Relaxed surfaces of B8AsP (R3m)

Miller indices refer to the conventional cell with roughly a = 6.2 Å, c = 44.3 Å. A slab's termination, or an adsorbate's site, needn't be the most stable one. Unless it was free, the lattice is the bulk crystal's, which may come from another functional.

A (10-14) slab (15 As, 120 B and 15 P atoms), relaxed in r2SCAN+rVV10 with the first 50 atoms held:
150
Lattice="6.1896 0 0 0 16.2664 0 0 0 27.6557" pbc="T T F"
P 3.095 3.84 11.755
As 0 15.771 11.887
As 3.095 11.45 12.011
P 3.095 7.055 12.126
P 0 7.256 12.074
B 3.095 0.363 12.223
B 0 4.678 12.159
B 0 2.915 12.394
B 0 12.293 12.355
B 3.095 14.849 12.541
B 0 10.526 12.645
B 1.44 3.842 12.818
B 4.75 3.842 12.818
B 1.701 15.798 12.967
B 4.488 15.798 12.967
B 1.405 11.456 13.094
B 4.784 11.456 13.094
B 1.512 6.967 13.187
B 4.678 6.967 13.187
B 0.914 5.374 13.582
B 5.275 5.374 13.582
B 2.136 1.093 13.715
B 4.054 1.093 13.715
B 0.963 2.42 13.82
B 5.226 2.42 13.82
B 0.959 13.023 13.847
B 5.23 13.023 13.847
B 2.138 14.345 13.958
B 4.052 14.345 13.958
B 0.896 10.065 14.101
B 5.293 10.065 14.101
B 1.402 3.983 14.576
B 4.787 3.983 14.576
P 1.511 8.26 14.589
P 4.678 8.26 14.589
B 1.705 15.906 14.703
B 4.484 15.906 14.703
B 1.405 11.596 14.832
B 4.784 11.596 14.832
B 3.095 0.592 15.135
B 0 4.937 15.058
B 0 3.153 15.318
B 0 12.525 15.281
B 3.095 15.074 15.447
B 0 10.748 15.496
B 3.095 8.171 15.65
As 3.095 4.009 15.651
B 0 7.918 15.728
As 0 15.957 15.774
As 3.095 11.632 15.9
P 0 1.925 6.936
P 3.095 4.373 6.933
As 3.095 12.503 6.983
As 0 10.069 7.061
B 3.095 2.431 7.454
P 0 4.016 7.588
B 3.095 0.778 7.658
B 0 13.898 7.762
B 3.095 8.69 7.87
B 3.095 10.48 7.906
B 0 12.117 7.916
B 1.612 1.564 8.02
B 4.577 1.564 8.02
B 1.477 13.158 8.172
B 4.713 13.158 8.172
B 1.627 4.538 8.313
B 4.563 4.538 8.313
B 1.618 9.442 8.259
B 4.572 9.442 8.259
B 1 14.904 8.822
B 5.189 14.904 8.822
B 2.111 0.043 8.888
B 4.079 0.043 8.888
B 2.191 3.003 8.875
B 3.998 3.003 8.875
B 2.193 7.832 9.127
B 3.996 7.832 9.127
B 2.118 10.744 9.362
B 4.071 10.744 9.362
B 0.94 11.975 9.414
B 5.249 11.975 9.414
P 1.59 5.949 9.632
P 4.599 5.949 9.632
B 1.678 1.582 9.784
B 4.512 1.582 9.784
B 1.407 13.564 9.924
B 4.783 13.564 9.924
B 1.674 9.232 10.057
B 4.516 9.232 10.057
B 3.095 2.522 10.3
B 0 14.537 10.294
B 3.095 0.75 10.487
B 3.095 10.068 10.631
B 3.095 8.355 10.653
B 0 12.805 10.71
B 3.095 5.58 10.827
B 0 5.834 10.762
As 0 1.635 10.86
As 3.095 13.615 10.984
As 0 9.254 11.117
P 0 6.206 16.528
As 3.095 1.843 16.679
As 0 13.82 16.826
B 0 2.626 16.957
B 3.095 5.361 17.033
B 3.095 7.056 16.984
P 0 9.386 17.015
P 3.095 9.595 16.972
B 3.095 14.701 17.202
B 0 0.899 17.382
B 3.095 12.952 17.431
B 1.632 6.184 17.574
B 4.558 6.184 17.574
B 1.409 1.867 17.742
B 4.781 1.867 17.742
B 1.674 13.887 17.927
B 4.515 13.887 17.927
B 0.937 3.453 18.249
B 5.252 3.453 18.249
B 1.586 9.252 18.151
B 4.604 9.252 18.151
B 2.112 4.68 18.285
B 4.078 4.68 18.285
B 2.158 7.594 18.526
B 4.032 7.594 18.526
B 2.209 12.476 18.839
B 3.981 12.476 18.839
B 2.107 15.409 18.821
B 4.083 15.409 18.821
B 0.998 0.537 18.854
B 5.191 0.537 18.854
B 1.602 5.971 19.388
B 4.588 5.971 19.388
B 1.477 2.274 19.495
B 4.713 2.274 19.495
P 1.527 10.728 19.452
P 4.662 10.728 19.452
B 0 3.313 19.75
B 3.095 4.93 19.739
B 3.095 6.699 19.714
B 1.633 13.911 19.704
B 4.557 13.911 19.704
B 0 1.543 19.909
B 0 11.538 20.12
B 3.095 14.74 20.092
B 3.095 11.42 20.297
B 3.095 13.072 20.282
As 0 5.35 20.602
As 3.095 2.93 20.679
As 0 13.425 20.885

A (10-14) slab (15 As, 120 B and 15 P atoms), relaxed in r2SCAN+rVV10 with the first 50 atoms held:
150
Lattice="6.1896 0 0 0 16.2664 0 0 0 27.6557" pbc="T T F"
P 3.095 3.84 11.755
As 0 15.771 11.887
As 3.095 11.45 12.011
P 3.095 7.055 12.126
P 0 7.256 12.074
B 3.095 0.363 12.223
B 0 4.678 12.159
B 0 2.915 12.394
B 0 12.293 12.355
B 3.095 14.849 12.541
B 0 10.526 12.645
B 1.44 3.842 12.818
B 4.75 3.842 12.818
B 1.701 15.798 12.967
B 4.488 15.798 12.967
B 1.405 11.456 13.094
B 4.784 11.456 13.094
B 1.512 6.967 13.187
B 4.678 6.967 13.187
B 0.914 5.374 13.582
B 5.275 5.374 13.582
B 2.136 1.093 13.715
B 4.054 1.093 13.715
B 0.963 2.42 13.82
B 5.226 2.42 13.82
B 0.959 13.023 13.847
B 5.23 13.023 13.847
B 2.138 14.345 13.958
B 4.052 14.345 13.958
B 0.896 10.065 14.101
B 5.293 10.065 14.101
B 1.402 3.983 14.576
B 4.787 3.983 14.576
P 1.511 8.26 14.589
P 4.678 8.26 14.589
B 1.705 15.906 14.703
B 4.484 15.906 14.703
B 1.405 11.596 14.832
B 4.784 11.596 14.832
B 3.095 0.592 15.135
B 0 4.937 15.058
B 0 3.153 15.318
B 0 12.525 15.281
B 3.095 15.074 15.447
B 0 10.748 15.496
B 3.095 8.171 15.65
As 3.095 4.009 15.651
B 0 7.918 15.728
As 0 15.957 15.774
As 3.095 11.632 15.9
P 0 1.896 6.934
P 3.095 4.329 7.021
As 3.095 12.503 6.984
As 0 10.066 7.061
B 3.095 2.378 7.451
P 0 4.014 7.545
B 3.095 0.738 7.635
B 0 13.895 7.767
B 3.095 8.685 7.864
B 3.095 10.475 7.907
B 0 12.115 7.917
B 1.611 1.542 8.02
B 4.578 1.542 8.02
B 1.477 13.156 8.174
B 4.713 13.156 8.174
B 1.602 4.531 8.33
B 4.588 4.531 8.33
B 1.619 9.44 8.259
B 4.571 9.44 8.259
B 1 14.901 8.827
B 5.19 14.901 8.827
B 2.113 0.034 8.89
B 4.077 0.034 8.89
B 2.186 2.998 8.858
B 4.003 2.998 8.858
B 2.194 7.832 9.124
B 3.995 7.832 9.124
B 2.118 10.742 9.361
B 4.071 10.742 9.361
B 0.94 11.971 9.416
B 5.249 11.971 9.416
P 1.587 5.95 9.637
P 4.602 5.95 9.637
B 1.674 1.578 9.78
B 4.515 1.578 9.78
B 1.406 13.56 9.927
B 4.783 13.56 9.927
B 1.674 9.231 10.057
B 4.516 9.231 10.057
B 3.095 2.531 10.287
B 0 14.534 10.298
B 3.095 0.753 10.48
B 3.095 10.067 10.631
B 3.095 8.353 10.651
B 0 12.801 10.711
B 3.095 5.579 10.829
B 0 5.834 10.767
As 0 1.635 10.86
As 3.095 13.613 10.985
As 0 9.254 11.117
P 0 6.206 16.528
As 3.095 1.843 16.68
As 0 13.82 16.825
B 0 2.626 16.957
B 3.095 5.36 17.033
B 3.095 7.056 16.984
P 0 9.386 17.015
P 3.095 9.594 16.973
B 3.095 14.701 17.202
B 0 0.899 17.381
B 3.095 12.952 17.43
B 1.632 6.184 17.574
B 4.558 6.184 17.574
B 1.408 1.866 17.742
B 4.781 1.866 17.742
B 1.674 13.887 17.926
B 4.516 13.887 17.926
B 0.937 3.453 18.249
B 5.253 3.453 18.249
B 1.585 9.252 18.153
B 4.604 9.252 18.153
B 2.111 4.68 18.285
B 4.078 4.68 18.285
B 2.158 7.593 18.526
B 4.032 7.593 18.526
B 2.207 12.476 18.838
B 3.983 12.476 18.838
B 2.106 15.408 18.82
B 4.083 15.408 18.82
B 0.997 0.537 18.853
B 5.193 0.537 18.853
B 1.602 5.971 19.388
B 4.587 5.971 19.388
B 1.477 2.274 19.494
B 4.713 2.274 19.494
P 1.527 10.729 19.453
P 4.663 10.729 19.453
B 3.095 4.931 19.739
B 3.095 6.699 19.714
B 1.633 13.909 19.701
B 4.557 13.909 19.701
B 0 3.313 19.75
B 0 1.542 19.909
B 0 11.537 20.129
B 3.095 14.736 20.086
B 3.095 11.418 20.298
B 3.095 13.071 20.281
As 0 5.349 20.602
As 3.095 2.928 20.679
As 0 13.427 20.886

A (11-20) slab (20 As, 160 B and 20 P atoms), relaxed in r2SCAN+rVV10:
200
Lattice="10.7207 0 0 3.5736 14.6122 0 0 0 26.1883" pbc="T T F"
P 9.767 11.43 6.671
B 8.212 14.379 7.149
B 6.122 0.307 7.178
B 11.734 7.479 7.218
B 2.495 8.044 7.189
B 11.438 10.747 7.152
B 8.186 3.658 7.279
B 9.697 4.172 7.284
B 11.948 9.174 7.539
B 9.478 13.218 7.495
B 4.941 1.226 7.761
B 9.352 2.662 7.828
B 8.529 5.161 7.842
B 2.209 6.57 7.776
B 8.806 10.46 8.095
As 1.667 0.719 8.243
P 12.587 11.803 8.233
As 12.67 14.07 8.21
As 1.93 3.154 8.281
As 5.233 4.65 8.278
As 5.498 7.079 8.289
B 2.861 9.181 8.431
P 7.175 11.397 8.406
B 7.887 13.21 8.393
B 10.655 14.231 8.448
B 3.653 0.308 8.471
B 6.522 1.339 8.531
B 3.497 7.484 8.497
B 10.79 8.16 8.495
P 8.926 8.608 8.491
B 7.752 2.532 8.566
B 10.674 3.535 8.57
B 7.205 4.278 8.569
B 10.126 5.28 8.588
B 11.368 6.452 8.58
B 3.374 10.755 8.663
B 9.46 13.193 9.289
B 12.008 9.225 9.356
B 4.798 1.339 9.515
B 9.494 2.514 9.543
B 2.358 6.45 9.538
B 8.381 5.304 9.555
B 11.646 10.852 9.818
P 9.747 11.331 9.839
B 8.127 14.224 9.842
B 6.2 0.217 9.879
B 8.106 3.586 9.943
B 11.704 7.575 9.924
B 2.642 8.171 9.912
B 9.768 4.219 9.95
B 6.3 10.805 10.011
P 4.486 11.426 10.018
B 0.845 0.323 10.085
B 2.763 3.55 10.119
B 4.394 4.248 10.118
B 6.321 7.512 10.113
B 7.975 8.183 10.134
B 13.478 14.275 10.09
B 10.187 1.347 10.628
B 4.123 2.508 10.613
B 3.036 5.285 10.618
B 7.693 6.48 10.645
B 6.618 9.207 10.624
B 4.089 13.248 10.618
B 9.105 0.277 11.538
B 1.12 1.36 11.537
B 2.473 2.499 11.537
B 5.17 3.583 11.539
B 1.984 4.218 11.54
B 4.686 5.307 11.536
B 6.027 6.466 11.545
B 5.486 8.175 11.531
P 3.579 8.657 11.545
B 3.552 10.573 11.539
B 8.888 10.815 11.496
P 12.516 11.406 11.492
B 13.259 13.223 11.508
As 7.155 13.831 11.542
B 5.2 14.274 11.515
As 7.154 0.722 11.563
As 7.121 3.125 11.601
As 10.755 4.694 11.604
As 10.711 7.093 11.583
B 8.764 7.546 11.577
B 8.194 9.222 11.564
P 7.146 11.592 11.556
B 4.089 13.215 12.415
B 10.175 1.355 12.509
B 4.13 2.501 12.506
B 3.025 5.305 12.503
B 7.7 6.469 12.532
B 6.611 9.223 12.461
B 0.819 0.275 12.935
B 2.779 3.566 12.928
B 4.379 4.239 12.928
B 6.332 7.544 12.941
B 13.488 14.253 12.943
B 7.967 8.192 13.003
B 6.268 10.823 13.079
B 11.628 10.823 13.109
P 4.436 11.393 13.07
P 9.796 11.393 13.118
B 11.692 7.544 13.248
B 2.606 8.192 13.185
B 8.128 14.253 13.245
B 6.179 0.275 13.253
B 8.139 3.566 13.261
B 9.739 4.239 13.26
B 4.815 1.355 13.679
B 9.49 2.501 13.683
B 8.385 5.305 13.686
B 2.34 6.469 13.656
B 11.971 9.223 13.727
B 9.449 13.215 13.773
B 3.745 0.277 14.65
As 1.793 0.722 14.625
As 1.76 3.125 14.587
B 10.531 3.583 14.649
B 7.344 4.218 14.649
As 5.395 4.694 14.584
B 11.388 6.466 14.643
As 5.351 7.093 14.606
B 3.403 7.546 14.611
P 8.939 8.657 14.643
B 2.834 9.222 14.624
B 8.912 10.573 14.65
P 12.507 11.592 14.633
As 12.515 13.831 14.646
B 6.481 1.36 14.651
B 7.833 2.499 14.651
B 10.047 5.307 14.652
B 10.846 8.175 14.657
B 3.527 10.815 14.692
P 7.155 11.406 14.696
B 7.898 13.223 14.68
B 10.56 14.274 14.673
B 2.333 6.48 15.543
B 4.826 1.347 15.561
B 9.484 2.508 15.575
B 8.397 5.285 15.57
B 11.978 9.207 15.564
B 9.449 13.248 15.57
B 6.206 0.323 16.103
B 8.124 3.55 16.07
B 9.755 4.248 16.07
B 11.682 7.512 16.075
B 2.614 8.183 16.054
B 8.117 14.275 16.098
B 2.746 3.586 16.245
B 4.408 4.219 16.238
B 11.661 10.805 16.177
P 9.846 11.426 16.17
B 0.84 0.217 16.309
B 6.343 7.575 16.264
B 8.002 8.171 16.277
P 4.386 11.331 16.35
B 13.488 14.224 16.346
B 6.286 10.852 16.37
B 4.133 2.514 16.645
B 3.021 5.304 16.633
B 7.718 6.45 16.65
B 10.159 1.339 16.673
B 6.647 9.225 16.832
B 4.1 13.193 16.899
B 8.735 10.755 17.525
B 2.392 2.532 17.622
B 5.314 3.535 17.619
B 1.845 4.278 17.619
B 4.765 5.28 17.6
B 6.007 6.452 17.609
B 9.014 0.308 17.718
B 1.161 1.339 17.657
B 8.857 7.484 17.691
B 5.43 8.16 17.693
P 3.566 8.608 17.697
B 5.294 14.231 17.74
B 8.222 9.181 17.757
P 12.535 11.397 17.783
B 13.248 13.21 17.795
As 7.028 0.719 17.946
As 7.29 3.154 17.907
As 10.593 4.65 17.91
As 10.858 7.079 17.9
P 7.227 11.803 17.956
As 7.31 14.07 17.978
B 3.446 10.46 18.094
B 3.168 5.161 18.346
B 10.302 1.226 18.427
B 3.992 2.662 18.36
B 7.57 6.57 18.412
B 6.588 9.174 18.65
B 4.118 13.218 18.693
B 2.826 3.658 18.909
B 4.337 4.172 18.904
B 0.761 0.307 19.01
B 6.374 7.479 18.97
B 7.855 8.044 19
B 6.077 10.747 19.036
B 13.572 14.379 19.039
P 4.407 11.43 19.517

A (01-12) slab (10 As, 80 B and 10 P atoms), relaxed in r2SCAN+rVV10 with the first 36 atoms held:
100
Lattice="6.1896 0 0 0 15.0428 0 0 0 24.2938" pbc="T T F"
B 0 10.884 10.857
B 1.405 11.961 10.89
B 4.784 11.961 10.89
B 1.692 5.003 11.026
B 4.497 5.003 11.026
B 0.959 13.688 11.047
B 5.23 13.688 11.047
B 3.095 3.89 11.065
P 0 8.932 11.11
B 3.095 0.884 11.212
B 2.181 6.708 11.153
B 4.009 6.708 11.153
P 3.095 9.12 11.199
As 0 2.011 11.3
As 3.095 11.304 11.733
B 0 12.387 11.829
As 0 4.335 11.868
B 1.583 8.185 11.869
B 4.607 8.185 11.869
B 3.095 5.427 12.008
B 2.138 14.632 11.978
B 4.052 14.632 11.978
B 1.701 1.34 12.147
B 4.488 1.34 12.147
B 3.095 2.455 12.108
B 1.705 0.312 13.55
B 4.484 0.312 13.55
B 3.095 14.238 13.589
B 2.136 2.061 13.721
B 4.054 2.061 13.721
B 3.095 11.266 13.732
P 1.583 8.28 13.774
P 4.606 8.28 13.774
As 0 12.381 13.836
B 0 4.307 13.873
P 3.095 5.426 13.974
B 0 2.112 7.655
As 3.095 13.581 8.322
B 1.356 1.563 8.495
B 4.834 1.563 8.494
P 1.518 9.571 8.499
P 4.671 9.573 8.488
B 0 0.535 8.588
B 0.913 3.233 8.652
B 5.276 3.233 8.652
P 6.189 6.658 8.654
B -0.001 12.513 8.767
B 3.094 5.558 8.912
As 3.095 0.824 9.118
B 6.188 8.533 9.063
B 3.096 8.827 9.299
B 0.924 11.22 9.348
B 5.265 11.219 9.348
B 2.107 4.26 9.428
B 4.082 4.26 9.428
B 1.479 12.969 9.443
B 4.71 12.969 9.443
B 0 14.064 9.432
B 0 2 9.457
B 1.598 6.042 9.588
B 4.591 6.041 9.588
B 3.095 7.104 9.6
As 0.02 14.723 14.35
B 3.093 7.282 14.425
B 3.108 0.774 14.548
B 0.96 3.007 14.604
B 5.199 3.027 14.591
B 0.002 7.541 14.596
B 2.188 9.973 14.573
B 3.996 9.973 14.571
B 3.099 12.81 14.621
B 1.676 11.681 14.666
B 4.508 11.681 14.671
B 1.455 4.706 14.784
B 4.724 4.733 14.762
B 0.002 5.811 14.83
B 6.12 2.605 16.127
B 3.093 9.635 16.082
B 1.629 10.675 16.129
B 4.548 10.681 16.127
B 1.456 3.635 16.222
B 4.659 3.7 16.191
B 2.13 12.441 16.234
B 5.248 5.391 16.336
B 4.053 12.438 16.253
B 0.019 14.647 16.307
B 0.913 5.365 16.358
P 3.084 7.721 16.438
As 3.098 0.686 16.639
P 6.184 8.062 16.613
B 1.456 6.883 16.793
B 4.716 6.899 16.786
B 3.089 11.175 16.838
B 5.784 1.145 16.863
B 6.147 4.103 16.908
B 0.733 13.214 16.857
B 5.283 13.369 17.116
As 3.074 3.017 17.344
As 6.185 10.259 17.32
B 4.924 14.952 17.395

A (10-11) slab (10 As, 80 B and 10 P atoms), relaxed in r2SCAN+rVV10 with the first 38 atoms held:
100
Lattice="6.1896 0 0 -3.0948 14.721 0 0 0 25.5269" pbc="T T F"
As 0 14.154 10.675
B 1.705 3.864 10.941
B 4.484 3.864 10.941
P 3.095 11.715 10.931
P 0 11.921 10.948
B -0.963 6.78 11.016
B 0.963 6.78 11.016
B 3.095 2.834 11.372
B 3.095 4.622 11.661
B -0.914 9.649 11.757
B 0.914 9.649 11.757
B -1.512 11.284 11.905
B 1.512 11.284 11.905
As 0 3.562 11.97
B -1.402 8.01 12.242
B 1.402 8.01 12.242
As 0 1.184 12.261
B 3.095 0.104 12.558
B 0 6.983 12.672
B 3.095 1.868 12.861
B 0 8.754 13.01
B 1.69 0.835 13.286
B 4.5 0.835 13.286
As 3.095 7.683 13.266
As 3.095 5.308 13.556
P -1.511 12.047 13.653
P 1.511 12.047 13.653
B -0.896 13.913 13.783
B 0.896 13.913 13.783
B 0 4.223 13.873
B 0 6.009 14.155
B 2.135 2.07 14.511
B 4.054 2.07 14.511
B 1.394 4.98 14.586
B 4.796 4.98 14.586
B 0 11.352 14.618
B 3.095 11.617 14.626
P 0 9.448 14.85
As 3.095 1.512 7.094
B 3.095 14.659 7.497
As 0 3.866 7.83
B 1.485 0.527 8.039
B 4.705 0.527 8.039
B 0 1.636 8.038
P -1.587 11.517 8.229
P 1.587 11.517 8.229
B -2.184 13.424 8.382
B 2.184 13.424 8.382
B 3.095 3.213 8.564
B 3.095 4.966 9.046
B 3.095 10.709 9.138
B 1.624 4.104 9.167
B 4.566 4.104 9.167
B 0 11.036 9.227
P 3.095 8.765 9.399
B 0.972 1.412 9.497
B 5.218 1.412 9.497
B -1.678 14.482 9.687
B 1.678 14.482 9.687
B 2.151 2.554 9.911
B 4.039 2.554 9.911
B 3.095 13.454 9.981
B 0 7.821 10.058
B 0 9.505 10.138
B 2.095 5.503 10.42
B 4.095 5.503 10.42
B 0 0.371 10.494
B -1.502 8.496 10.516
B 1.502 8.496 10.516
B 1.669 0.441 15.033
B 4.52 0.441 15.033
B 0.971 3.293 14.987
B 5.219 3.293 14.987
B 3.095 8.392 15.095
B 0 14.194 15.381
B 3.095 10.077 15.544
B -0.97 6.173 15.736
B 0.97 6.173 15.736
B 3.095 1.321 15.758
B -1.626 9.032 15.838
B 1.626 9.032 15.838
As 0 0.338 16.249
B 2.121 7.359 16.162
B 4.069 7.359 16.162
B 1.481 4.483 16.301
B 4.708 4.483 16.301
B 0 3.712 16.392
P 0 12.455 16.356
P 3.095 12.759 16.373
B 0 5.432 17.021
B -1.618 11.727 16.985
B 1.618 11.727 16.985
B 2.151 10.131 17.159
B 4.039 10.131 17.159
As 3.095 3.537 17.305
B -1.606 8.394 17.53
B 1.606 8.394 17.53
B 3.095 7.558 17.595
B 3.095 9.075 18.144
As 0 7.336 18.514

A (0001) slab (10 As, 80 B and 10 P atoms), relaxed in r2SCAN+rVV10 with the first 42 atoms held:
100
Lattice="6.1896 0 0 0 10.7207 0 0 0 28.4922" pbc="T T F"
B 2.135 1.233 11.341
B 4.054 1.233 11.341
B 3.095 2.895 11.341
B 0.959 6.593 11.341
B 5.23 6.593 11.341
B 0 8.255 11.341
B 0.957 0.553 12.48
B 5.232 0.553 12.48
B 3.095 4.255 12.48
B 2.138 5.913 12.48
B 4.052 5.913 12.48
B 0 9.615 12.48
As 0 3.574 13.131
As 3.095 8.934 13.131
B 0 1.605 13.555
B 1.705 4.558 13.555
B 4.484 4.558 13.555
B 3.095 6.965 13.555
B 1.39 9.918 13.555
B 4.8 9.918 13.555
B 1.394 0.805 14.22
B 4.796 0.805 14.22
B 3.095 3.751 14.22
B 1.701 6.165 14.22
B 4.488 6.165 14.22
B 0 9.112 14.22
As 3.095 1.787 14.672
As 0 7.147 14.672
B 0 1.107 15.295
B 2.136 4.807 15.295
B 4.054 4.807 15.295
B 3.095 6.467 15.295
B 0.959 10.167 15.295
B 5.231 10.167 15.295
B 0 2.461 16.441
B 0.963 4.13 16.441
B 5.226 4.13 16.441
B 3.095 7.822 16.441
B 2.132 9.49 16.441
B 4.058 9.49 16.441
As 3.095 1.787 17.063
As 0 7.147 17.063
P 0 8.957 7.253
B 0.848 7.777 8.636
B 5.341 7.777 8.636
B 3.095 0.881 8.669
B 2.297 2.268 8.696
B 3.893 2.268 8.696
B 0 6.322 8.684
As 3.095 5.387 8.779
As 0 10.653 9.038
B 1.659 0.954 9.591
B 4.53 0.954 9.591
B 3.095 3.52 9.612
B 1.479 6.36 9.558
B 4.711 6.36 9.558
B 0 8.818 9.78
B 0 5.574 10.219
B 3.095 0.143 10.261
B 1.668 2.627 10.265
B 4.522 2.627 10.265
B 1.425 7.973 10.297
B 4.764 7.973 10.297
As 0 3.621 10.725
As 3.095 8.939 10.765
B 1.405 2.771 17.534
B 4.785 2.771 17.534
B 0 5.197 17.525
B 1.696 8.122 17.495
B 4.494 8.122 17.495
B 3.095 10.545 17.486
B 3.095 7.277 18.141
B 1.658 9.757 18.132
B 4.532 9.757 18.132
B 0 1.909 18.177
B 1.445 4.423 18.172
B 4.745 4.423 18.172
P 3.095 5.387 18.643
P 0 10.71 18.62
B 0.884 3.089 19.226
B 5.306 3.089 19.226
B 0 4.645 19.241
B 2.2 8.422 19.186
B 3.989 8.422 19.186
B 3.095 9.92 19.154
B 3.095 0.27 20.377
B 1.312 7.985 20.528
B 4.878 7.985 20.528
B 0 0.039 20.57
B 3.095 5.475 20.608
B 0 5.328 20.876
P 1.562 0.996 20.987
P 4.627 0.996 20.987
B 1.457 2.832 20.994
B 4.732 2.832 20.994
P 3.095 3.671 20.987
P 1.547 6.326 21.306
P 4.642 6.326 21.306
P 0 9.016 21.406
P 0 3.692 21.967
